Relaxed crystal structures

CsAl2TaO6 (I41/a), relaxed in HSE06:
{"group": "I4_1/a", "origin": 2, "cell": {"a": 14.318, "c": 14.894}, "sites": [["Cs", "16f", 0.3485, 0.358, 0.1021], ["Al", "16f", 0.0626, 0.3854, 0.1614], ["Ta", "16f", 0.1743, 0.6081, 0.1285], ["Al", "16f", 0.4017, 0.6447, 0.0907], ["O", "16f", 0.1351, 0.3041, 0.1137], ["O", "16f", 0.1089, 0.4985, 0.1332], ["O", "16f", 0.146, 0.6767, 0.2297], ["O", "16f", 0.1336, 0.6746, 0.0312], ["O", "16f", 0.3001, 0.5778, 0.122], ["O", "16f", 0.4899, 0.6177, 0.1642]]}

CsTl4Al5Ge5O20 (P-4), relaxed in HSE06:
{"group": "P-4", "cell": {"a": 9.999, "c": 13.261}, "sites": [["Cs", "2g", 0, 0.5, 0.2125], ["Tl", "4h", 0.3511, 0.1507, 0.0771], ["Tl", "4h", 0.2198, 0.2804, 0.5699], ["Al", "1a", 0, 0, 0], ["Ge", "1b", 0, 0, 0.5], ["Ge", "1c", 0.5, 0.5, 0], ["Al", "1d", 0.5, 0.5, 0.5], ["Ge", "4h", 0.8416, 0.1112, 0.1882], ["Al", "4h", 0.8432, 0.1103, 0.6897], ["Al", "4h", 0.3891, 0.6577, 0.1888], ["Ge", "4h", 0.3896, 0.6579, 0.6892], ["O", "4h", 0.915, 0.1231, 0.07], ["O", "4h", 0.9197, 0.1229, 0.5712], ["O", "4h", 0.9409, 0.1865, 0.2811], ["O", "4h", 0.9411, 0.1844, 0.7843], ["O", "4h", 0.3784, 0.5843, 0.0701], ["O", "4h", 0.3765, 0.5813, 0.5715], ["O", "4h", 0.3129, 0.5581, 0.2822], ["O", "4h", 0.3157, 0.56, 0.783], ["O", "4h", 0.1868, 0.313, 0.315], ["O", "4h", 0.1858, 0.3142, 0.8094]]}

CsTl4Al5HfGe4O20 (P-4), relaxed in HSE06:
{"group": "P-4", "cell": {"a": 10.087, "c": 13.306}, "sites": [["Cs", "2g", 0, 0.5, 0.2122], ["Tl", "4h", 0.3486, 0.147, 0.0742], ["Tl", "4h", 0.2251, 0.2858, 0.5672], ["Al", "1a", 0, 0, 0], ["Hf", "1b", 0, 0, 0.5], ["Hf", "1c", 0.5, 0.5, 0], ["Al", "1d", 0.5, 0.5, 0.5], ["Ge", "4h", 0.8443, 0.1092, 0.189], ["Al", "4h", 0.8402, 0.1182, 0.6953], ["Al", "4h", 0.3818, 0.6614, 0.1934], ["Ge", "4h", 0.3927, 0.6551, 0.6911], ["O", "4h", 0.9138, 0.1223, 0.0696], ["O", "4h", 0.9126, 0.1377, 0.5775], ["O", "4h", 0.9467, 0.18, 0.2811], ["O", "4h", 0.9392, 0.1848, 0.791], ["O", "4h", 0.3619, 0.5906, 0.0757], ["O", "4h", 0.3783, 0.5819, 0.5722], ["O", "4h", 0.3122, 0.5611, 0.2881], ["O", "4h", 0.3239, 0.5549, 0.7851], ["O", "4h", 0.1913, 0.316, 0.3049], ["O", "4h", 0.1826, 0.3102, 0.8003]]}

CsTl4InAl4Ge5O20 (P-4), relaxed in HSE06:
{"group": "P-4", "cell": {"a": 10.124, "c": 13.136}, "sites": [["Cs", "2g", 0, 0.5, 0.2173], ["Tl", "4h", 0.3559, 0.1506, 0.0686], ["Tl", "4h", 0.2133, 0.2784, 0.5647], ["In", "1a", 0, 0, 0], ["Ge", "1b", 0, 0, 0.5], ["Ge", "1c", 0.5, 0.5, 0], ["In", "1d", 0.5, 0.5, 0.5], ["Ge", "4h", 0.8384, 0.1221, 0.1906], ["Al", "4h", 0.848, 0.1079, 0.6946], ["Al", "4h", 0.3907, 0.653, 0.1914], ["Ge", "4h", 0.3789, 0.6596, 0.694], ["O", "4h", 0.9011, 0.1517, 0.0691], ["O", "4h", 0.9211, 0.121, 0.5734], ["O", "4h", 0.9404, 0.1902, 0.2844], ["O", "4h", 0.9499, 0.1715, 0.7921], ["O", "4h", 0.3773, 0.5816, 0.0705], ["O", "4h", 0.349, 0.5925, 0.5736], ["O", "4h", 0.3237, 0.5497, 0.2871], ["O", "4h", 0.3146, 0.5602, 0.7901], ["O", "4h", 0.186, 0.3054, 0.3015], ["O", "4h", 0.193, 0.316, 0.7976]]}

Cs2Al2GeTeO9 (P21/m), relaxed in HSE06:
{"group": "P2_1/m", "cell": {"a": 7.285, "b": 10.183, "c": 7.228, "beta": 120.04}, "sites": [["Cs", "4f", 0.6662, 0.0626, 0.326], ["Te", "2a", 0, 0, 0], ["Ge", "2e", 0.2291, 0.25, 0.3831], ["Al", "2e", 0.1552, 0.25, 0.781], ["Al", "2e", 0.625, 0.25, 0.8534], ["O", "2e", 0.073, 0.25, 0.5015], ["O", "2e", 0.4286, 0.25, 0.9231], ["O", "2e", 0.499, 0.25, 0.5719], ["O", "4f", 0.2045, 0.1057, 0.2389], ["O", "4f", 0.0364, 0.1055, 0.8056], ["O", "4f", 0.773, 0.1061, 0.9657]]}

CsGaAlTaO6 (I41/a), relaxed in HSE06:
{"group": "I4_1/a", "origin": 2, "cell": {"a": 14.464, "c": 15.028}, "sites": [["Cs", "16f", 0.3504, 0.3606, 0.0978], ["Ga", "16f", 0.0616, 0.3867, 0.1635], ["Ta", "16f", 0.1753, 0.6119, 0.1326], ["Al", "16f", 0.4019, 0.6465, 0.0923], ["O", "16f", 0.1422, 0.309, 0.1127], ["O", "16f", 0.1104, 0.504, 0.1376], ["O", "16f", 0.1489, 0.678, 0.2343], ["O", "16f", 0.1326, 0.6795, 0.0378], ["O", "16f", 0.3001, 0.5828, 0.1247], ["O", "16f", 0.4888, 0.6209, 0.1664]]}

Cs2Tl8Al10HfGe9O40 (P-4), relaxed in HSE06:
{"group": "P-4", "cell": {"a": 10.054, "c": 13.288}, "sites": [["Cs", "2g", 0, 0.5, 0.2079], ["Tl", "4h", 0.352, 0.1503, 0.0757], ["Tl", "4h", 0.2248, 0.2849, 0.5694], ["Al", "1a", 0, 0, 0], ["Hf", "1b", 0, 0, 0.5], ["Ge", "1c", 0.5, 0.5, 0], ["Al", "1d", 0.5, 0.5, 0.5], ["Ge", "4h", 0.844, 0.1106, 0.1872], ["Al", "4h", 0.8415, 0.1177, 0.6955], ["Al", "4h", 0.3881, 0.6585, 0.188], ["Ge", "4h", 0.3912, 0.6572, 0.6915], ["O", "4h", 0.9188, 0.125, 0.0699], ["O", "4h", 0.9129, 0.1389, 0.5772], ["O", "4h", 0.945, 0.1781, 0.282], ["O", "4h", 0.9406, 0.1873, 0.7908], ["O", "4h", 0.3794, 0.5844, 0.0699], ["O", "4h", 0.3801, 0.5857, 0.5717], ["O", "4h", 0.3145, 0.5592, 0.2817], ["O", "4h", 0.3148, 0.5574, 0.7823], ["O", "4h", 0.1875, 0.3169, 0.3051], ["O", "4h", 0.1882, 0.3093, 0.8098]]}

Cs2Tl8LuAl9Ge10O40 (P-4), relaxed in HSE06:
{"group": "P-4", "cell": {"a": 10.088, "c": 13.217}, "sites": [["Cs", "2g", 0, 0.5, 0.2065], ["Tl", "4h", 0.3517, 0.1475, 0.0747], ["Tl", "4h", 0.2115, 0.2769, 0.5664], ["Al", "1a", 0, 0, 0], ["Ge", "1b", 0, 0, 0.5], ["Ge", "1c", 0.5, 0.5, 0], ["Lu", "1d", 0.5, 0.5, 0.5], ["Ge", "4h", 0.8408, 0.1138, 0.1874], ["Al", "4h", 0.8449, 0.1094, 0.6934], ["Al", "4h", 0.3901, 0.6528, 0.1892], ["Ge", "4h", 0.3768, 0.6588, 0.6955], ["O", "4h", 0.915, 0.1224, 0.0693], ["O", "4h", 0.9143, 0.1186, 0.5712], ["O", "4h", 0.9413, 0.1844, 0.2807], ["O", "4h", 0.946, 0.1876, 0.7837], ["O", "4h", 0.3752, 0.5758, 0.0716], ["O", "4h", 0.345, 0.594, 0.576], ["O", "4h", 0.3317, 0.5499, 0.2883], ["O", "4h", 0.3092, 0.5599, 0.7912], ["O", "4h", 0.1824, 0.3115, 0.2992], ["O", "4h", 0.1956, 0.3093, 0.8095]]}

TlAlGeO4 (Pna21), relaxed in HSE06:
{"group": "Pna2_1", "cell": {"a": 8.686, "b": 9.51, "c": 5.501}, "sites": [["Tl", "4a", 0.4997, 0.1928, 0.76], ["Al", "4a", 0.1973, 0.0801, 0.2389], ["Ge", "4a", 0.3035, 0.4177, 0.2389], ["O", "4a", 1.0002, 0.0696, 0.2545], ["O", "4a", 0.2537, 0.2484, 0.152], ["O", "4a", 0.2768, 0.0319, 0.5221], ["O", "4a", 0.2761, 0.9635, 0.0206]]}

Cs2Tl8Al10HfGe9O40 (P1), relaxed in HSE06:
{"group": "P1", "cell": {"a": 23.144, "b": 9.336, "c": 5.549, "alpha": 89.34, "beta": 82.88, "gamma": 78.34}, "sites": [["Tl", "1a", 0, 0.693, 0.26], ["Tl", "1a", 0.0052, 0.3349, 0.7622], ["Tl", "1a", 0.2009, 0.1285, 0.6897], ["Tl", "1a", 0.2022, 0.7283, 0.1688], ["Cs", "1a", 0.4084, 0.5109, 0.0585], ["Cs", "1a", 0.4069, 0.1269, 0.5524], ["Tl", "1a", 0.6075, 0.9006, 0.4254], ["Tl", "1a", 0.6013, 0.5382, 0.9591], ["Tl", "1a", 0.8086, 0.3108, 0.8972], ["Tl", "1a", 0.8068, 0.9269, 0.3667], ["Al", "1a", 0.0758, 0.1002, 0.2218], ["Al", "1a", 0.1311, 0.5346, 0.6657], ["Ge", "1a", 0.1289, 0.397, 0.1702], ["Hf", "1a", 0.0773, 0.8988, 0.738], ["Ge", "1a", 0.2768, 0.4574, 0.5954], ["Ge", "1a", 0.3188, 0.9561, 0.0927], ["Al", "1a", 0.3197, 0.7754, 0.5925], ["Al", "1a", 0.2761, 0.316, 0.0964], ["Al", "1a", 0.471, 0.8837, 0.0163], ["Al", "1a", 0.5425, 0.3484, 0.4719], ["Ge", "1a", 0.5414, 0.1614, 0.9871], ["Ge", "1a", 0.4721, 0.7028, 0.5171], ["Ge", "1a", 0.6901, 0.2726, 0.3935], ["Ge", "1a", 0.7316, 0.727, 0.8754], ["Al", "1a", 0.7323, 0.587, 0.3787], ["Al", "1a", 0.6887, 0.083, 0.909], ["Al", "1a", 0.8764, 0.6619, 0.808], ["Al", "1a", 0.9283, 0.1617, 0.2776], ["Ge", "1a", 0.9214, 0.9703, 0.797], ["Ge", "1a", 0.8774, 0.5195, 0.3105], ["O", "1a", 0.121, 0.2216, 0.1026], ["O", "1a", 0.1273, 0.7193, 0.6014], ["O", "1a", 0.0853, 1.0607, 0.5261], ["O", "1a", 0.094, 0.5165, 0.9597], ["O", "1a", 0.1028, 0.9393, 1.0444], ["O", "1a", 0.0932, 0.4576, 0.4588], ["O", "1a", 0.002, 0.1673, 0.1853], ["O", "1a", 0.9949, 0.8701, 0.7808], ["O", "1a", 0.2827, 0.6366, 0.529], ["O", "1a", 0.2816, 0.131, 0.0266], ["O", "1a", 0.3128, 0.3939, 0.8461], ["O", "1a", 0.2967, 0.9179, 0.3942], ["O", "1a", 0.3121, 0.3452, 0.3468], ["O", "1a", 0.2985, 0.8354, 0.8957], ["O", "1a", 0.2036, 0.4361, 0.6579], ["O", "1a", 0.2027, 0.4087, 0.1582], ["O", "1a", 0.5001, 1.0353, 0.9188], ["O", "1a", 0.5042, 0.5251, 0.4243], ["O", "1a", 0.4958, 0.8207, 0.2946], ["O", "1a", 0.5307, 0.3042, 0.78], ["O", "1a", 0.4936, 0.7419, 0.7963], ["O", "1a", 0.5168, 0.2315, 0.2816], ["O", "1a", 0.3947, 0.9486, 0.0462], ["O", "1a", 0.3962, 0.7113, 0.5387], ["O", "1a", 0.7323, 0.4046, 0.3149], ["O", "1a", 0.7291, 0.9102, 0.8084], ["O", "1a", 0.7009, 0.2098, 0.6835], ["O", "1a", 0.6944, 0.7027, 0.1659], ["O", "1a", 0.7143, 0.1314, 0.1773], ["O", "1a", 0.6948, 0.6498, 0.6666], ["O", "1a", 0.6165, 0.3546, 0.3737], ["O", "1a", 0.6146, 0.0665, 0.9727], ["O", "1a", 0.8772, 0.8459, 0.748], ["O", "1a", 0.8825, 0.3356, 0.2484], ["O", "1a", 0.9135, 0.5992, 0.0609], ["O", "1a", 0.9145, 0.1056, 0.5796], ["O", "1a", 0.914, 0.5515, 0.5568], ["O", "1a", 0.9001, 0.049, 0.0854], ["O", "1a", 0.8042, 0.6311, 0.8707], ["O", "1a", 0.8046, 0.6146, 0.3701]]}

Cs2Tl8Al10HfGe9O40 (P1), relaxed in HSE06:
{"group": "P1", "cell": {"a": 10, "b": 10.098, "c": 13.338, "alpha": 89.61, "beta": 89.71, "gamma": 90.2}, "sites": [["Cs", "1a", 0.003, 0.5003, 0.2154], ["Cs", "1a", 0.4898, 0.0057, 0.7931], ["Tl", "1a", 0.3556, 0.1519, 0.0793], ["Tl", "1a", 0.6542, 0.8486, 0.0778], ["Tl", "1a", 0.1393, 0.6505, 0.9255], ["Tl", "1a", 0.8515, 0.351, 0.9227], ["Tl", "1a", 0.217, 0.2752, 0.5688], ["Tl", "1a", 0.7781, 0.7171, 0.5714], ["Tl", "1a", 0.273, 0.7706, 0.4243], ["Tl", "1a", 0.7133, 0.219, 0.4286], ["Al", "1a", 0.0025, -0.0029, 0.001], ["Ge", "1a", -0.0114, 0.0037, 0.4999], ["Ge", "1a", 0.5006, 0.5009, 0.0001], ["Al", "1a", 0.5005, 0.4893, 0.4936], ["Ge", "1a", 0.8442, 0.1125, 0.1857], ["Ge", "1a", 0.1604, 0.8891, 0.1914], ["Ge", "1a", 0.1049, 0.1583, 0.8118], ["Ge", "1a", 0.8889, 0.8429, 0.8154], ["Al", "1a", 0.8339, 0.1089, 0.6937], ["Al", "1a", 0.1495, 0.9017, 0.686], ["Al", "1a", 0.1105, 0.1563, 0.3106], ["Al", "1a", 0.8873, 0.846, 0.3095], ["Al", "1a", 0.3912, 0.6559, 0.1895], ["Al", "1a", 0.6162, 0.3445, 0.1849], ["Al", "1a", 0.6674, 0.6093, 0.811], ["Al", "1a", 0.3351, 0.3888, 0.8211], ["Hf", "1a", 0.3852, 0.656, 0.6864], ["Ge", "1a", 0.6081, 0.3434, 0.6926], ["Ge", "1a", 0.661, 0.6085, 0.3088], ["Ge", "1a", 0.347, 0.3844, 0.3068], ["O", "1a", 0.9196, 0.1218, 0.0684], ["O", "1a", 0.0896, 0.8798, 0.0734], ["O", "1a", 0.1229, 0.0766, 0.9254], ["O", "1a", 0.8787, 0.9095, 0.935], ["O", "1a", 0.9038, 0.1199, 0.5728], ["O", "1a", 0.0676, 0.8824, 0.5714], ["O", "1a", 0.1124, 0.0887, 0.4321], ["O", "1a", 0.8702, 0.9237, 0.426], ["O", "1a", 0.9434, 0.1872, 0.2772], ["O", "1a", 0.0576, 0.8163, 0.2835], ["O", "1a", 0.1777, 0.0702, 0.7128], ["O", "1a", 0.8057, 0.9417, 0.7271], ["O", "1a", 0.9348, 0.1838, 0.7854], ["O", "1a", 0.0588, 0.8253, 0.7838], ["O", "1a", 0.1898, 0.0559, 0.2212], ["O", "1a", 0.816, 0.944, 0.2143], ["O", "1a", 0.3821, 0.5872, 0.0705], ["O", "1a", 0.6264, 0.4206, 0.0676], ["O", "1a", 0.582, 0.6182, 0.9247], ["O", "1a", 0.4135, 0.3758, 0.9372], ["O", "1a", 0.3709, 0.5688, 0.5575], ["O", "1a", 0.6182, 0.4118, 0.5722], ["O", "1a", 0.5875, 0.6137, 0.4274], ["O", "1a", 0.4302, 0.3635, 0.4203], ["O", "1a", 0.3176, 0.5525, 0.2821], ["O", "1a", 0.6919, 0.4431, 0.2773], ["O", "1a", 0.5726, 0.6848, 0.7159], ["O", "1a", 0.4389, 0.326, 0.7251], ["O", "1a", 0.302, 0.557, 0.7958], ["O", "1a", 0.6923, 0.4407, 0.7803], ["O", "1a", 0.5613, 0.6842, 0.218], ["O", "1a", 0.444, 0.3164, 0.2106], ["O", "1a", 0.1912, 0.3095, 0.3122], ["O", "1a", 0.814, 0.6893, 0.3123], ["O", "1a", 0.3062, 0.8289, 0.6775], ["O", "1a", 0.6779, 0.1862, 0.6926], ["O", "1a", 0.1803, 0.3118, 0.8168], ["O", "1a", 0.8239, 0.6837, 0.8154], ["O", "1a", 0.3128, 0.8088, 0.1962], ["O", "1a", 0.6898, 0.1891, 0.1858]]}
